Relaxed structures from a DFT study of the reaction CH3CH2OH* → CH2CH2OH* + H* on Mo(110) precovered with 10.7 F per nm²

They can include metastable forms and reference structures, such as a clean host or a free molecule. Learned potentials proposed many of the starting structures, and made any amorphous part.

A slab (F12Mo64), relaxed in rev-vdW-DF2 with the first 32 atoms held:
76
Lattice="10.9074 0 0 -3.6358 10.2836 0 0 0 25" pbc="T T F"
Mo 0 0 6
Mo 2.727 0 6
Mo 5.454 0 6
Mo 8.181 0 6
Mo -0.909 2.571 6
Mo 1.818 2.571 6
Mo 4.545 2.571 6
Mo 7.272 2.571 6
Mo -1.818 5.142 6
Mo 0.909 5.142 6
Mo 3.636 5.142 6
Mo 6.363 5.142 6
Mo -2.727 7.713 6
Mo 0 7.713 6
Mo 2.727 7.713 6
Mo 5.454 7.713 6
Mo 0.909 1.285 8.226
Mo 3.636 1.285 8.226
Mo 6.363 1.285 8.226
Mo 9.089 1.285 8.226
Mo 0 3.856 8.226
Mo 2.727 3.856 8.226
Mo 5.454 3.856 8.226
Mo 8.181 3.856 8.226
Mo -0.909 6.427 8.226
Mo 1.818 6.427 8.226
Mo 4.545 6.427 8.226
Mo 7.272 6.427 8.226
Mo -1.818 8.998 8.226
Mo 0.909 8.998 8.226
Mo 3.636 8.998 8.226
Mo 6.363 8.998 8.226
Mo 8.166 0.008 10.411
Mo 7.271 2.586 10.428
Mo -1.807 5.128 10.429
Mo 0.926 5.126 10.416
Mo 6.342 5.151 10.414
Mo 0.011 7.686 10.422
Mo 5.442 7.711 10.43
Mo 8.164 7.712 10.435
Mo -0.893 10.257 10.423
Mo 1.826 2.542 10.459
Mo -0.884 2.559 10.486
Mo 4.561 2.567 10.548
Mo 7.274 10.274 10.478
Mo 3.636 5.136 10.565
Mo 2.724 7.719 10.571
Mo 1.831 10.275 10.57
Mo 8.106 4.01 12.54
Mo -0.827 6.316 12.511
Mo 9.049 1.334 12.587
Mo 0.028 3.812 12.628
Mo 7.347 6.475 12.564
Mo -1.741 8.864 12.583
Mo 6.307 9.087 12.61
Mo 1.095 1.158 12.673
Mo 3.529 1.228 12.701
Mo 6.573 1.322 12.748
Mo 2.644 3.902 12.652
Mo 4.68 6.466 12.692
Mo 3.814 9.029 12.727
Mo 5.643 3.916 12.776
Mo 1.691 6.359 12.752
Mo 0.705 8.939 12.767
F 9.27 3.036 14.009
F 10.301 0.444 14.059
F 3.683 2.797 14.092
F 7.545 8.151 14.062
F 0.935 2.676 14.182
F 4.311 0.133 14.267
F 6.201 2.579 14.341
F 2.372 5.187 14.308
F 5.089 5.17 14.315
F 4.031 7.628 14.279
F 1.413 7.758 14.305
F 3.234 10.212 14.31
